Relaxed structures from a DFT study of a neutral B atom on Si's site in H-covered 4H-SiC(11-20)

They can include metastable forms and reference structures, such as a clean host or a free molecule. Learned potentials proposed many of the starting structures, and made any amorphous part.

A slab (BC64H32Si63, net moment 1 μB), relaxed in r2SCAN+rVV10 with the first 32 atoms held:
160
Lattice="10.6518 0 0 0 10.0684 0 0 0 25" pbc="T T F"
H 2.848 2.021 6
H 8.174 2.021 6
H 1.073 4.538 6
H 6.399 4.538 6
H 4.253 7.055 6
H 9.579 7.055 6
H 0.702 9.572 6
H 6.028 9.572 6
H 0.509 2.25 6.335
H 5.835 2.25 6.335
H 4.06 4.767 6.335
H 9.386 4.767 6.335
H 1.266 7.284 6.335
H 6.592 7.284 6.335
H 3.041 9.801 6.335
H 8.367 9.801 6.335
Si 0 0 7.217
Si 5.326 0 7.217
C 0 1.89 7.217
C 5.326 1.89 7.217
Si 3.551 2.517 7.217
Si 8.877 2.517 7.217
C 3.551 4.407 7.217
C 8.877 4.407 7.217
Si 1.775 5.034 7.217
Si 7.101 5.034 7.217
C 1.775 6.924 7.217
C 7.101 6.924 7.217
Si 3.551 7.551 7.217
Si 8.877 7.551 7.217
C 3.551 9.441 7.217
C 8.877 9.441 7.217
Si 2.657 0.005 8.743
Si 7.976 0.003 8.735
C 7.984 1.892 8.737
Si 0.894 2.522 8.741
Si 6.215 2.517 8.736
C 6.215 4.397 8.736
Si 4.453 5.04 8.747
Si 9.776 5.038 8.743
C 4.44 6.925 8.733
C 9.765 6.928 8.74
Si 0.883 7.555 8.737
Si 6.207 7.555 8.735
C 0.884 9.437 8.743
C 6.207 9.434 8.741
C 2.669 1.907 8.754
C 0.907 4.403 8.757
Si 10.641 0 10.273
C 5.321 1.883 10.265
C 10.642 1.891 10.27
Si 3.569 2.547 10.294
Si 8.866 2.515 10.275
C 8.861 4.401 10.274
Si 1.813 5.042 10.297
Si 7.081 5.037 10.271
C 1.77 6.928 10.271
C 7.101 6.924 10.264
Si 3.549 7.523 10.278
Si 8.87 7.551 10.272
C 3.548 9.418 10.274
C 8.866 9.439 10.272
Si 5.315 10.061 10.274
C 3.624 4.452 10.37
B 4.585 5.132 11.539
C 2.656 1.881 11.803
C 7.957 1.902 11.804
Si 0.88 2.509 11.805
Si 6.173 2.543 11.797
C 0.878 4.395 11.802
C 6.078 4.449 11.79
Si 9.752 5.03 11.804
C 4.452 6.782 11.772
C 9.758 6.923 11.806
Si 0.88 7.547 11.803
Si 6.2 7.519 11.804
C 0.879 9.433 11.806
C 6.197 9.414 11.804
Si 2.658 10.052 11.802
Si 7.967 10.066 11.805
C 5.315 1.878 13.338
C 10.635 1.886 13.339
Si 3.545 2.492 13.332
Si 8.856 2.513 13.337
C 8.84 4.399 13.329
Si 1.754 5.03 13.327
Si 7.049 5.037 13.316
C 1.768 6.913 13.335
C 7.094 6.924 13.343
Si 3.561 7.482 13.31
Si 8.867 7.545 13.339
C 3.551 9.392 13.326
C 8.864 9.433 13.34
Si 5.318 10.049 13.336
Si 10.64 10.061 13.338
C 3.48 4.348 13.445
C 2.65 1.868 14.876
C 7.977 1.885 14.878
Si 0.876 2.502 14.873
Si 6.202 2.505 14.874
C 0.867 4.39 14.875
C 6.206 4.391 14.873
Si 4.445 5.029 14.879
Si 9.739 5.027 14.868
C 4.436 6.912 14.874
C 9.755 6.919 14.875
Si 0.88 7.538 14.872
Si 6.207 7.543 14.877
C 0.877 9.424 14.873
C 6.204 9.428 14.877
Si 2.657 10.036 14.866
Si 7.978 10.061 14.878
C 5.312 1.878 16.414
C 10.638 1.878 16.414
Si 3.545 2.506 16.407
Si 8.87 2.511 16.41
C 3.537 4.387 16.42
C 8.866 4.392 16.415
Si 1.768 5.024 16.406
Si 7.098 5.025 16.407
C 1.771 6.912 16.411
C 7.097 6.914 16.415
Si 3.539 7.541 16.404
Si 8.864 7.546 16.41
C 3.543 9.421 16.413
C 8.868 9.427 16.416
Si 5.312 10.058 16.41
Si 10.638 10.057 16.409
Si 2.65 0 17.935
Si 7.975 0.003 17.939
C 2.635 1.872 17.917
C 7.961 1.876 17.92
Si 0.883 2.511 17.933
Si 6.208 2.512 17.934
C 0.852 4.374 17.911
C 6.178 4.375 17.91
Si 4.435 5.036 17.941
Si 9.76 5.037 17.937
C 4.448 6.908 17.916
C 9.775 6.909 17.918
Si 0.876 7.545 17.932
Si 6.2 7.546 17.935
C 0.905 9.407 17.911
C 6.23 9.409 17.914
H 3.144 2.243 18.814
H 8.467 2.247 18.818
H 1.368 4.721 18.816
H 6.695 4.722 18.815
H 3.937 7.281 18.811
H 9.269 7.28 18.817
H 0.392 9.754 18.818
H 5.716 9.756 18.82
H 0.195 2.043 19.173
H 5.519 2.045 19.174
H 3.749 4.573 19.183
H 9.072 4.573 19.177
H 1.566 7.076 19.171
H 6.888 7.077 19.176
H 3.339 9.604 19.175
H 8.662 9.608 19.18

A slab (BC64H32Si63, net moment 1 μB), relaxed in r2SCAN+rVV10 with the first 32 atoms held:
160
Lattice="10.6518 0 0 0 10.0684 0 0 0 25" pbc="T T F"
H 2.848 2.021 6
H 8.174 2.021 6
H 1.073 4.538 6
H 6.399 4.538 6
H 4.253 7.055 6
H 9.579 7.055 6
H 0.702 9.572 6
H 6.028 9.572 6
H 0.509 2.25 6.335
H 5.835 2.25 6.335
H 4.06 4.767 6.335
H 9.386 4.767 6.335
H 1.266 7.284 6.335
H 6.592 7.284 6.335
H 3.041 9.801 6.335
H 8.367 9.801 6.335
Si 0 0 7.217
Si 5.326 0 7.217
C 0 1.89 7.217
C 5.326 1.89 7.217
Si 3.551 2.517 7.217
Si 8.877 2.517 7.217
C 3.551 4.407 7.217
C 8.877 4.407 7.217
Si 1.775 5.034 7.217
Si 7.101 5.034 7.217
C 1.775 6.924 7.217
C 7.101 6.924 7.217
Si 3.551 7.551 7.217
Si 8.877 7.551 7.217
C 3.551 9.441 7.217
C 8.877 9.441 7.217
Si 2.659 0.005 8.739
Si 7.976 0.006 8.735
C 7.984 1.893 8.733
Si 0.888 2.521 8.744
C 0.892 4.401 8.743
C 6.217 4.399 8.737
Si 4.45 5.037 8.735
Si 9.768 5.037 8.739
C 4.439 6.927 8.738
C 9.764 6.929 8.742
Si 0.883 7.556 8.737
Si 6.209 7.554 8.742
C 0.884 9.437 8.743
C 6.206 9.44 8.747
C 2.673 1.893 8.75
Si 6.209 2.52 8.77
Si 5.337 0.037 10.291
Si 10.638 0.001 10.273
C 10.631 1.891 10.274
Si 3.584 2.52 10.292
Si 8.829 2.519 10.289
C 3.558 4.402 10.269
C 8.877 4.402 10.269
Si 1.781 5.036 10.273
Si 7.084 5 10.291
C 1.778 6.928 10.27
C 7.095 6.907 10.274
Si 8.865 7.55 10.275
Si 3.557 7.552 10.274
C 3.554 9.443 10.272
C 8.862 9.44 10.272
C 5.388 1.931 10.366
Si 2.661 0.004 11.803
Si 7.959 0.032 11.801
C 2.658 1.894 11.802
C 7.886 1.92 11.799
Si 0.874 2.519 11.803
B 6.152 2.553 11.807
C 6.212 4.278 11.803
C 0.888 4.404 11.804
Si 4.459 5.007 11.806
Si 9.756 5.033 11.804
C 4.443 6.91 11.806
C 9.763 6.926 11.805
Si 6.213 7.545 11.802
Si 0.887 7.551 11.804
C 0.882 9.437 11.804
C 6.208 9.42 11.802
C 5.383 1.935 13.227
Si 5.338 0.039 13.31
Si 10.639 0.001 13.334
C 10.626 1.892 13.328
Si 3.577 2.519 13.318
Si 8.822 2.52 13.317
C 3.551 4.402 13.339
C 8.87 4.402 13.338
Si 1.774 5.036 13.338
Si 7.077 5.003 13.317
C 1.776 6.929 13.34
C 7.093 6.909 13.333
Si 8.865 7.55 13.334
Si 3.557 7.553 13.336
C 3.555 9.444 13.335
C 8.862 9.44 13.335
Si 6.2 2.521 14.825
Si 2.661 0.004 14.868
Si 7.98 0.007 14.871
C 2.665 1.896 14.857
C 7.979 1.897 14.873
Si 0.877 2.52 14.862
C 0.882 4.406 14.871
C 6.208 4.405 14.872
Si 4.435 5.038 14.876
Si 9.754 5.038 14.872
C 4.433 6.93 14.877
C 9.758 6.931 14.873
Si 0.883 7.555 14.874
Si 6.208 7.554 14.864
C 0.881 9.442 14.871
C 6.205 9.445 14.861
Si 5.313 0.006 16.394
Si 10.64 0.006 16.405
C 5.312 1.893 16.378
C 10.643 1.894 16.405
Si 3.546 2.525 16.396
Si 8.871 2.527 16.401
C 3.542 4.407 16.412
C 8.869 4.408 16.411
Si 1.773 5.039 16.408
Si 7.098 5.04 16.402
C 1.771 6.928 16.413
C 7.097 6.93 16.407
Si 3.54 7.56 16.408
Si 8.865 7.561 16.406
C 3.543 9.44 16.41
C 8.87 9.442 16.411
Si 2.652 0.019 17.932
Si 7.974 0.02 17.932
C 2.638 1.891 17.908
C 7.96 1.891 17.908
Si 0.885 2.527 17.927
Si 6.205 2.525 17.904
C 0.853 4.389 17.91
C 6.179 4.387 17.903
Si 4.436 5.051 17.935
Si 9.76 5.052 17.935
C 4.449 6.924 17.916
C 9.774 6.925 17.916
Si 0.875 7.563 17.933
Si 6.201 7.564 17.927
C 0.907 9.425 17.909
C 6.23 9.427 17.902
H 3.147 2.265 18.804
H 8.456 2.268 18.81
H 1.367 4.736 18.816
H 6.695 4.723 18.812
H 3.943 7.295 18.815
H 9.265 7.296 18.814
H 0.393 9.774 18.815
H 5.713 9.775 18.806
H 5.506 2.048 19.136
H 0.196 2.055 19.165
H 3.75 4.587 19.176
H 9.072 4.588 19.175
H 1.563 7.094 19.173
H 6.892 7.097 19.167
H 3.339 9.625 19.174
H 8.659 9.626 19.175

A slab (BC64H32Si63, net moment 1 μB), relaxed in r2SCAN+rVV10 with the first 32 atoms held:
160
Lattice="10.6518 0 0 0 10.0684 0 0 0 25" pbc="T T F"
H 2.848 2.021 6
H 8.174 2.021 6
H 1.073 4.538 6
H 6.399 4.538 6
H 4.253 7.055 6
H 9.579 7.055 6
H 0.702 9.572 6
H 6.028 9.572 6
H 0.509 2.25 6.335
H 5.835 2.25 6.335
H 4.06 4.767 6.335
H 9.386 4.767 6.335
H 1.266 7.284 6.335
H 6.592 7.284 6.335
H 3.041 9.801 6.335
H 8.367 9.801 6.335
Si 0 0 7.217
Si 5.326 0 7.217
C 0 1.89 7.217
C 5.326 1.89 7.217
Si 3.551 2.517 7.217
Si 8.877 2.517 7.217
C 3.551 4.407 7.217
C 8.877 4.407 7.217
Si 1.775 5.034 7.217
Si 7.101 5.034 7.217
C 1.775 6.924 7.217
C 7.101 6.924 7.217
Si 3.551 7.551 7.217
Si 8.877 7.551 7.217
C 3.551 9.441 7.217
C 8.877 9.441 7.217
Si 2.658 0.004 8.742
Si 7.976 0.004 8.735
C 7.985 1.894 8.733
Si 0.895 2.518 8.743
Si 6.222 2.524 8.746
C 0.892 4.4 8.742
C 6.216 4.4 8.736
Si 4.447 5.037 8.736
Si 9.775 5.039 8.736
C 4.439 6.927 8.739
C 9.764 6.93 8.742
Si 0.884 7.556 8.738
Si 6.206 7.556 8.74
C 0.883 9.437 8.744
C 2.679 1.893 8.754
C 6.206 9.442 8.75
Si 5.338 0.032 10.299
C 10.632 1.888 10.273
Si 3.587 2.522 10.295
Si 8.856 2.521 10.27
C 3.551 4.4 10.266
C 8.879 4.403 10.265
Si 1.78 5.033 10.274
Si 7.102 5.016 10.271
C 1.778 6.927 10.271
C 7.094 6.913 10.274
Si 3.557 7.548 10.277
Si 8.867 7.551 10.276
C 3.558 9.446 10.275
C 8.858 9.443 10.275
Si 10.636 10.064 10.275
C 5.399 1.944 10.371
B 6.368 2.633 11.523
Si 7.945 0.029 11.8
C 2.651 1.885 11.802
C 7.848 1.942 11.786
Si 0.874 2.51 11.802
C 6.22 4.262 11.785
C 0.883 4.397 11.803
Si 4.458 4.985 11.796
Si 9.761 5.029 11.805
C 4.444 6.893 11.807
C 9.76 6.922 11.805
Si 0.883 7.545 11.806
Si 6.206 7.534 11.808
C 0.878 9.431 11.806
C 6.2 9.419 11.814
Si 2.655 10.06 11.807
C 10.614 1.884 13.326
Si 3.527 2.514 13.33
Si 8.825 2.516 13.315
C 3.545 4.391 13.338
C 8.873 4.395 13.339
Si 1.769 5.024 13.337
Si 7.091 4.982 13.315
C 1.767 6.914 13.341
C 7.089 6.89 13.333
Si 3.546 7.523 13.339
Si 8.859 7.542 13.333
C 3.535 9.41 13.341
C 8.853 9.44 13.331
Si 5.313 10.035 13.346
Si 10.632 10.06 13.336
C 5.246 1.827 13.457
C 2.64 1.877 14.875
C 7.978 1.882 14.874
Si 0.86 2.506 14.866
Si 6.216 2.512 14.882
C 0.878 4.392 14.872
C 6.208 4.389 14.872
Si 4.432 5.016 14.876
Si 9.754 5.026 14.874
C 4.429 6.908 14.88
C 9.751 6.921 14.873
Si 0.875 7.54 14.875
Si 6.206 7.522 14.874
C 0.871 9.427 14.873
C 6.206 9.409 14.881
Si 2.648 10.051 14.874
Si 7.974 10.057 14.876
C 5.309 1.871 16.419
C 10.637 1.877 16.412
Si 3.541 2.506 16.406
Si 8.871 2.51 16.407
C 3.54 4.386 16.413
C 8.869 4.391 16.414
Si 1.77 5.021 16.408
Si 7.1 5.022 16.407
C 1.767 6.911 16.413
C 7.096 6.907 16.416
Si 3.536 7.54 16.41
Si 8.862 7.544 16.41
C 3.538 9.422 16.414
C 8.864 9.425 16.415
Si 5.309 10.049 16.41
Si 10.634 10.057 16.409
Si 7.972 0 17.938
C 2.633 1.871 17.917
C 7.961 1.873 17.917
Si 0.881 2.51 17.932
Si 6.21 2.51 17.937
C 0.852 4.372 17.911
C 6.178 4.371 17.909
Si 4.433 5.032 17.937
Si 9.76 5.035 17.938
C 4.445 6.904 17.919
C 9.772 6.908 17.918
Si 0.872 7.544 17.934
Si 6.198 7.542 17.936
C 0.901 9.407 17.912
C 6.228 9.404 17.915
Si 2.646 10.067 17.938
H 3.142 2.243 18.814
H 8.47 2.244 18.814
H 1.367 4.719 18.817
H 6.693 4.72 18.815
H 3.939 7.274 18.819
H 9.264 7.278 18.817
H 0.388 9.754 18.819
H 5.714 9.751 18.822
H 0.191 2.04 19.171
H 5.52 2.041 19.177
H 3.747 4.566 19.177
H 9.072 4.57 19.178
H 1.562 7.076 19.174
H 6.887 7.072 19.175
H 3.334 9.604 19.178
H 8.66 9.606 19.179

A slab (BC64H31Si63), relaxed in r2SCAN+rVV10 with the first 32 atoms held:
159
Lattice="10.6518 0 0 0 10.0684 0 0 0 25" pbc="T T F"
H 2.848 2.021 6
H 8.174 2.021 6
H 1.073 4.538 6
H 6.399 4.538 6
H 4.253 7.055 6
H 9.579 7.055 6
H 0.702 9.572 6
H 6.028 9.572 6
H 0.509 2.25 6.335
H 5.835 2.25 6.335
H 4.06 4.767 6.335
H 9.386 4.767 6.335
H 1.266 7.284 6.335
H 6.592 7.284 6.335
H 3.041 9.801 6.335
H 8.367 9.801 6.335
Si 0 0 7.217
Si 5.326 0 7.217
C 0 1.89 7.217
C 5.326 1.89 7.217
Si 3.551 2.517 7.217
Si 8.877 2.517 7.217
C 3.551 4.407 7.217
C 8.877 4.407 7.217
Si 1.775 5.034 7.217
Si 7.101 5.034 7.217
C 1.775 6.924 7.217
C 7.101 6.924 7.217
Si 3.551 7.551 7.217
Si 8.877 7.551 7.217
C 3.551 9.441 7.217
C 8.877 9.441 7.217
Si 2.653 0.004 8.739
Si 7.98 0.004 8.74
C 2.662 1.895 8.743
C 7.988 1.895 8.743
Si 0.892 2.521 8.74
Si 6.218 2.521 8.739
C 0.892 4.402 8.745
C 6.218 4.401 8.742
Si 4.448 5.038 8.738
Si 9.774 5.038 8.74
C 4.439 6.929 8.741
C 9.765 6.929 8.742
Si 0.883 7.555 8.739
Si 6.209 7.555 8.738
C 0.883 9.436 8.745
C 6.209 9.436 8.744
Si 5.322 0.001 10.278
Si 10.648 0.001 10.28
C 0.001 1.894 10.277
C 5.326 1.893 10.274
Si 3.553 2.518 10.279
Si 8.879 2.519 10.279
C 3.554 4.405 10.275
C 8.881 4.405 10.276
Si 1.78 5.036 10.28
Si 7.106 5.035 10.275
C 1.775 6.928 10.275
C 7.101 6.928 10.273
Si 3.548 7.553 10.275
Si 8.875 7.553 10.278
C 3.546 9.44 10.276
C 8.873 9.44 10.276
Si 2.66 0.002 11.816
Si 7.987 0.001 11.816
C 2.662 1.894 11.815
C 7.99 1.895 11.816
Si 0.888 2.517 11.817
Si 6.214 2.516 11.812
C 0.891 4.405 11.817
C 6.217 4.403 11.808
Si 4.441 5.035 11.811
Si 9.769 5.035 11.815
C 4.438 6.928 11.808
C 9.765 6.929 11.814
Si 0.887 7.552 11.814
Si 6.214 7.551 11.81
C 0.885 9.439 11.816
C 6.212 9.438 11.814
C 5.324 1.891 13.348
C 3.547 4.4 13.349
Si 7.11 5.033 13.34
C 7.104 6.926 13.346
Si 3.55 7.554 13.343
Si 0 0.002 13.356
C 0.003 1.896 13.358
Si 3.548 2.512 13.355
Si 8.879 2.517 13.355
C 8.886 4.405 13.356
Si 1.773 5.036 13.357
C 1.775 6.929 13.352
Si 8.878 7.551 13.352
C 3.546 9.441 13.354
C 8.876 9.439 13.355
Si 5.324 10.067 13.351
Si 7.985 0.002 14.892
C 2.666 1.899 14.903
C 7.989 1.895 14.89
Si 0.889 2.52 14.9
Si 6.213 2.511 14.883
C 0.902 4.408 14.908
C 6.219 4.4 14.863
Si 4.45 5.041 14.863
Si 9.769 5.038 14.9
C 4.44 6.929 14.867
C 9.765 6.931 14.891
Si 0.887 7.554 14.891
Si 6.215 7.552 14.881
C 0.883 9.442 14.895
C 6.211 9.437 14.887
Si 2.662 10.066 14.901
Si 10.638 0.007 16.432
C 5.32 1.877 16.418
C 10.641 1.896 16.438
Si 3.573 2.54 16.431
Si 8.867 2.522 16.434
C 8.864 4.404 16.442
Si 7.092 5.04 16.399
Si 1.816 5.051 16.443
C 1.775 6.931 16.428
C 7.112 6.923 16.415
Si 3.549 7.524 16.42
Si 8.872 7.561 16.425
C 3.551 9.415 16.439
C 8.865 9.445 16.439
Si 5.314 10.056 16.426
C 3.612 4.434 16.472
B 4.634 5.123 17.479
C 4.493 6.699 17.824
C 2.653 1.892 17.934
C 7.925 1.905 17.935
Si 6.168 2.563 17.936
C 0.876 4.391 17.932
C 6.009 4.43 17.851
C 9.784 6.926 17.935
Si 6.19 7.504 17.945
Si 0.884 7.566 17.95
C 0.911 9.428 17.931
C 6.21 9.382 17.931
Si 2.661 0.012 17.956
Si 7.947 0.018 17.957
Si 0.897 2.528 17.953
Si 9.773 5.053 17.959
H 6.457 4.888 18.744
H 3.16 2.267 18.832
H 8.437 2.259 18.838
H 1.386 4.736 18.843
H 3.944 6.848 18.766
H 9.275 7.297 18.832
H 5.692 9.737 18.833
H 0.398 9.773 18.838
H 0.21 2.063 19.195
H 5.498 2.086 19.184
H 9.086 4.588 19.2
H 1.578 7.101 19.189
H 6.895 7.061 19.186
H 3.341 9.606 19.198
H 8.647 9.645 19.199

A slab (BC64H32Si63, net moment 1 μB), relaxed in r2SCAN+rVV10 with the first 32 atoms held:
160
Lattice="10.6518 0 0 0 10.0684 0 0 0 25" pbc="T T F"
H 2.848 2.021 6
H 8.174 2.021 6
H 1.073 4.538 6
H 6.399 4.538 6
H 4.253 7.055 6
H 9.579 7.055 6
H 0.702 9.572 6
H 6.028 9.572 6
H 0.509 2.25 6.335
H 5.835 2.25 6.335
H 4.06 4.767 6.335
H 9.386 4.767 6.335
H 1.266 7.284 6.335
H 6.592 7.284 6.335
H 3.041 9.801 6.335
H 8.367 9.801 6.335
Si 0 0 7.217
Si 5.326 0 7.217
C 0 1.89 7.217
C 5.326 1.89 7.217
Si 3.551 2.517 7.217
Si 8.877 2.517 7.217
C 3.551 4.407 7.217
C 8.877 4.407 7.217
Si 1.775 5.034 7.217
Si 7.101 5.034 7.217
C 1.775 6.924 7.217
C 7.101 6.924 7.217
Si 3.551 7.551 7.217
Si 8.877 7.551 7.217
C 3.551 9.441 7.217
C 8.877 9.441 7.217
Si 2.654 0.005 8.739
Si 7.979 0.004 8.738
C 2.662 1.896 8.743
C 7.987 1.895 8.741
Si 0.892 2.521 8.739
Si 6.217 2.521 8.739
C 0.892 4.402 8.745
C 6.218 4.401 8.744
Si 4.446 5.038 8.747
Si 9.774 5.038 8.739
C 4.439 6.929 8.741
C 9.766 6.928 8.741
Si 0.884 7.555 8.738
Si 6.209 7.555 8.738
C 0.884 9.436 8.743
C 6.209 9.435 8.743
Si 5.32 0.001 10.276
Si 10.649 0.001 10.277
C 0.001 1.894 10.274
C 5.324 1.892 10.271
Si 3.55 2.521 10.282
Si 8.878 2.518 10.277
C 3.554 4.406 10.29
C 8.883 4.405 10.276
Si 1.78 5.035 10.281
Si 7.103 5.035 10.279
C 1.775 6.927 10.273
C 7.102 6.927 10.272
Si 3.55 7.553 10.278
Si 8.875 7.553 10.276
C 3.545 9.44 10.275
C 8.873 9.439 10.273
Si 2.667 0 11.82
Si 7.984 0 11.81
C 2.667 1.901 11.822
C 7.984 1.892 11.808
Si 0.888 2.517 11.815
Si 6.206 2.515 11.812
C 0.899 4.403 11.822
C 6.213 4.4 11.807
Si 4.435 5.036 11.849
Si 9.762 5.036 11.82
C 4.44 6.926 11.806
C 9.764 6.927 11.813
Si 0.892 7.551 11.812
Si 6.212 7.551 11.809
C 0.886 9.438 11.813
C 6.21 9.437 11.809
Si 10.646 -0.001 13.348
C 5.321 1.887 13.345
C 10.642 1.891 13.346
Si 8.861 2.516 13.349
C 1.775 6.922 13.348
C 7.095 6.923 13.344
Si 8.871 7.55 13.349
C 8.868 9.437 13.349
Si 5.32 10.063 13.349
Si 3.555 2.552 13.366
C 3.614 4.442 13.44
C 8.859 4.402 13.353
Si 1.804 5.035 13.365
Si 7.054 5.035 13.361
Si 3.569 7.518 13.363
C 3.552 9.417 13.352
C 2.657 1.887 14.874
C 7.97 1.897 14.882
Si 0.883 2.514 14.88
Si 6.18 2.549 14.881
C 0.886 4.399 14.875
C 6.129 4.429 14.879
Si 9.754 5.036 14.882
B 4.368 5.06 14.872
C 4.426 6.798 14.878
C 9.76 6.926 14.883
Si 6.183 7.513 14.883
Si 0.89 7.552 14.882
C 0.882 9.438 14.881
C 6.197 9.414 14.881
Si 2.664 10.065 14.88
Si 7.97 10.065 14.885
C 3.613 4.442 16.285
Si 10.641 0.003 16.416
C 5.318 1.885 16.415
C 10.64 1.891 16.416
Si 8.867 2.523 16.415
Si 3.561 2.56 16.38
C 8.86 4.403 16.411
Si 1.813 5.038 16.383
Si 7.061 5.036 16.4
C 1.777 6.922 16.413
C 7.096 6.921 16.422
Si 3.562 7.525 16.392
Si 8.864 7.556 16.416
C 3.552 9.419 16.407
C 8.868 9.438 16.421
Si 5.314 10.066 16.413
Si 2.665 0.021 17.924
Si 7.976 0.014 17.947
C 2.655 1.901 17.893
C 7.964 1.886 17.925
Si 0.901 2.531 17.926
Si 6.208 2.523 17.936
C 0.881 4.391 17.889
C 6.177 4.381 17.913
Si 4.431 5.044 17.867
Si 9.776 5.048 17.925
C 4.453 6.914 17.918
C 9.784 6.92 17.919
Si 0.888 7.559 17.935
Si 6.2 7.556 17.942
C 0.917 9.424 17.913
C 6.233 9.419 17.919
H 3.16 2.263 18.797
H 8.471 2.26 18.822
H 1.38 4.74 18.803
H 6.671 4.743 18.824
H 3.936 7.267 18.817
H 9.279 7.283 18.822
H 0.41 9.77 18.824
H 5.719 9.768 18.825
H 3.702 4.557 19.075
H 5.522 2.049 19.176
H 0.218 2.07 19.173
H 9.114 4.573 19.175
H 1.571 7.09 19.177
H 6.891 7.089 19.181
H 3.348 9.64 19.172
H 8.668 9.617 19.185

A slab (BC64H32Si63, net moment 1 μB), relaxed in r2SCAN+rVV10 with the first 32 atoms held:
160
Lattice="10.6518 0 0 0 10.0684 0 0 0 25" pbc="T T F"
H 2.848 2.021 6
H 8.174 2.021 6
H 1.073 4.538 6
H 6.399 4.538 6
H 4.253 7.055 6
H 9.579 7.055 6
H 0.702 9.572 6
H 6.028 9.572 6
H 0.509 2.25 6.335
H 5.835 2.25 6.335
H 4.06 4.767 6.335
H 9.386 4.767 6.335
H 1.266 7.284 6.335
H 6.592 7.284 6.335
H 3.041 9.801 6.335
H 8.367 9.801 6.335
Si 0 0 7.217
Si 5.326 0 7.217
C 0 1.89 7.217
C 5.326 1.89 7.217
Si 3.551 2.517 7.217
Si 8.877 2.517 7.217
C 3.551 4.407 7.217
C 8.877 4.407 7.217
Si 1.775 5.034 7.217
Si 7.101 5.034 7.217
C 1.775 6.924 7.217
C 7.101 6.924 7.217
Si 3.551 7.551 7.217
Si 8.877 7.551 7.217
C 3.551 9.441 7.217
C 8.877 9.441 7.217
Si 2.652 0.004 8.737
Si 7.981 0.004 8.738
C 2.66 1.893 8.739
C 7.989 1.895 8.742
Si 0.89 2.524 8.743
Si 6.218 2.521 8.738
C 6.22 4.401 8.745
Si 4.445 5.038 8.74
Si 9.775 5.037 8.741
C 4.44 6.928 8.74
C 9.765 6.928 8.74
Si 0.885 7.554 8.74
Si 6.21 7.555 8.738
C 0.882 9.436 8.744
C 6.21 9.435 8.743
C 0.893 4.403 8.756
Si 0.002 0.001 10.284
Si 5.319 0.001 10.274
C 0.006 1.901 10.284
C 5.322 1.891 10.269
Si 3.546 2.517 10.276
Si 8.881 2.52 10.278
C 3.552 4.401 10.27
C 8.891 4.405 10.283
Si 1.775 5.036 10.313
Si 7.102 5.036 10.283
C 1.777 6.925 10.268
C 7.101 6.927 10.273
Si 3.547 7.553 10.274
Si 8.88 7.552 10.276
C 3.545 9.438 10.27
C 8.874 9.439 10.274
Si 7.984 0 11.809
C 2.66 1.887 11.808
C 7.981 1.892 11.808
Si 6.2 2.517 11.81
Si 0.895 2.553 11.828
C 6.197 4.402 11.814
Si 4.392 5.035 11.825
Si 9.797 5.035 11.827
C 4.433 6.924 11.805
C 9.764 6.923 11.809
Si 0.907 7.517 11.826
Si 6.209 7.55 11.81
C 0.889 9.417 11.814
C 6.206 9.436 11.809
Si 2.657 10.064 11.811
C 0.952 4.442 11.906
C 5.307 1.895 13.343
C 10.649 1.887 13.34
Si 8.874 2.514 13.341
Si 3.517 2.55 13.343
C 3.459 4.431 13.343
C 8.878 4.399 13.34
Si 7.093 5.034 13.341
B 1.718 5.054 13.335
C 1.766 6.796 13.34
C 7.101 6.925 13.343
Si 3.522 7.513 13.344
Si 8.882 7.551 13.343
C 3.536 9.414 13.344
C 8.874 9.437 13.343
Si 0.005 10.064 13.342
Si 5.31 10.064 13.344
C 0.954 4.442 14.765
Si 7.984 0.001 14.878
C 2.661 1.888 14.878
C 7.981 1.893 14.875
Si 6.202 2.518 14.875
Si 0.897 2.554 14.85
C 6.199 4.403 14.868
Si 4.396 5.035 14.86
Si 9.799 5.036 14.851
C 4.434 6.925 14.881
C 9.766 6.924 14.874
Si 0.907 7.518 14.857
Si 6.209 7.55 14.878
C 0.891 9.418 14.868
C 6.207 9.437 14.877
Si 2.659 10.065 14.878
Si 0.002 0.002 16.398
Si 5.319 0.002 16.415
C 0.004 1.898 16.393
C 5.322 1.89 16.417
Si 3.552 2.522 16.409
Si 8.885 2.524 16.402
C 3.552 4.4 16.415
C 8.89 4.404 16.394
Si 1.781 5.037 16.353
Si 7.108 5.038 16.398
C 1.783 6.924 16.414
C 7.106 6.925 16.412
Si 3.547 7.557 16.413
Si 8.879 7.557 16.408
C 3.55 9.438 16.419
C 8.879 9.439 16.412
Si 2.656 0.016 17.941
Si 7.99 0.016 17.937
C 2.644 1.887 17.918
C 7.977 1.889 17.914
Si 0.894 2.53 17.916
Si 6.224 2.527 17.933
C 0.866 4.389 17.869
C 6.196 4.388 17.905
Si 4.445 5.048 17.933
Si 9.777 5.048 17.921
C 4.46 6.92 17.92
C 9.785 6.92 17.915
Si 0.886 7.558 17.929
Si 6.212 7.558 17.936
C 0.912 9.423 17.907
C 6.244 9.42 17.915
H 3.147 2.263 18.817
H 8.485 2.261 18.811
H 1.4 4.749 18.759
H 6.708 4.738 18.811
H 3.953 7.288 18.82
H 9.277 7.286 18.815
H 0.394 9.77 18.811
H 5.733 9.767 18.823
H 0.199 2.07 19.157
H 5.539 2.061 19.176
H 3.769 4.58 19.178
H 9.095 4.577 19.162
H 1.57 7.094 19.174
H 6.903 7.087 19.174
H 3.341 9.62 19.183
H 8.677 9.621 19.177
